Relaxed structures: Pm-3m Ni3Si(111) on I4/mmm In(101)

4 cells of Ni3Si(111) on 9 of In(101), with [1-10] along [010]; the film is strained by +2.1% and +1.4% in the plane and −0.9% along its normal. The learned potential PET-MAD placed the film on the substrate, for up to three pairs of terminations. DFT then relaxed up to 6 Å on each side of the interface, with the rest of the substrate held and the rest of the film rigid, and the same atoms of each slab alone.

The strained slab of Pm-3m Ni3Si(111) alone (72 Ni and 24 Si atoms), relaxed in r2SCAN+rVV10:
96
Lattice="9.921 0 0 4.9605 8.6457 0 0 0 23.04" pbc="T T F"
Si 0.572 0.189 6.615
Ni 3.053 0.173 6.609
Si 5.532 0.189 6.615
Ni 8.013 0.173 6.609
Ni 1.802 2.359 6.61
Ni 4.31 2.36 6.617
Ni 6.762 2.359 6.61
Ni 9.271 2.36 6.617
Si 3.052 4.512 6.615
Ni 5.533 4.495 6.609
Si 8.012 4.512 6.615
Ni 10.493 4.495 6.609
Ni 4.282 6.681 6.61
Ni 6.791 6.683 6.617
Ni 9.242 6.681 6.61
Ni 11.751 6.683 6.617
Si 5.53 3.074 8.539
Si 10.491 3.074 8.539
Si 8.01 7.397 8.539
Si 12.971 7.397 8.539
Ni 1.812 0.914 8.563
Ni 4.282 0.914 8.565
Ni 6.772 0.914 8.563
Ni 9.243 0.914 8.565
Ni 3.048 3.066 8.566
Ni 8.008 3.066 8.566
Ni 4.292 5.237 8.563
Ni 6.762 5.237 8.565
Ni 9.253 5.237 8.563
Ni 11.723 5.237 8.565
Ni 5.528 7.389 8.566
Ni 10.489 7.389 8.566
Si 3.047 1.635 10.543
Ni 5.527 1.64 10.525
Si 8.007 1.635 10.543
Ni 10.488 1.64 10.525
Ni 4.29 3.794 10.527
Ni 6.765 3.797 10.527
Ni 9.251 3.794 10.527
Ni 11.726 3.797 10.527
Si 5.527 5.958 10.543
Ni 8.007 5.963 10.525
Si 10.487 5.958 10.543
Ni 12.968 5.963 10.525
Ni 6.771 8.117 10.527
Ni 9.246 8.12 10.527
Ni 11.731 8.117 10.527
Ni 14.206 8.12 10.527
Si 0.567 0.199 12.492
Ni 3.043 0.194 12.505
Si 5.527 0.199 12.492
Ni 8.003 0.194 12.505
Ni 1.804 2.359 12.503
Ni 4.286 2.357 12.505
Ni 6.764 2.359 12.503
Ni 9.247 2.357 12.505
Si 3.047 4.522 12.492
Ni 5.523 4.517 12.505
Si 8.007 4.522 12.492
Ni 10.483 4.517 12.505
Ni 4.284 6.682 12.503
Ni 6.767 6.68 12.505
Ni 9.245 6.682 12.503
Ni 11.727 6.68 12.505
Ni 1.798 0.924 14.454
Ni 4.282 0.92 14.459
Ni 6.758 0.924 14.454
Ni 9.242 0.92 14.459
Ni 3.044 3.087 14.453
Si 5.53 3.083 14.49
Ni 8.005 3.087 14.453
Si 10.49 3.083 14.49
Ni 4.278 5.247 14.454
Ni 6.762 5.242 14.459
Ni 9.238 5.247 14.454
Ni 11.723 5.242 14.459
Ni 5.525 7.41 14.453
Si 8.01 7.406 14.49
Ni 10.485 7.41 14.453
Si 12.97 7.406 14.49
Si 3.041 1.648 16.396
Si 8.002 1.648 16.396
Ni 5.527 1.669 16.412
Ni 10.487 1.669 16.412
Ni 4.305 3.796 16.406
Ni 6.75 3.798 16.411
Ni 9.266 3.796 16.406
Ni 11.711 3.798 16.411
Si 5.522 5.971 16.396
Ni 8.007 5.992 16.412
Si 10.482 5.971 16.396
Ni 12.968 5.992 16.412
Ni 6.786 8.119 16.406
Ni 9.231 8.121 16.411
Ni 11.746 8.119 16.406
Ni 14.191 8.121 16.411
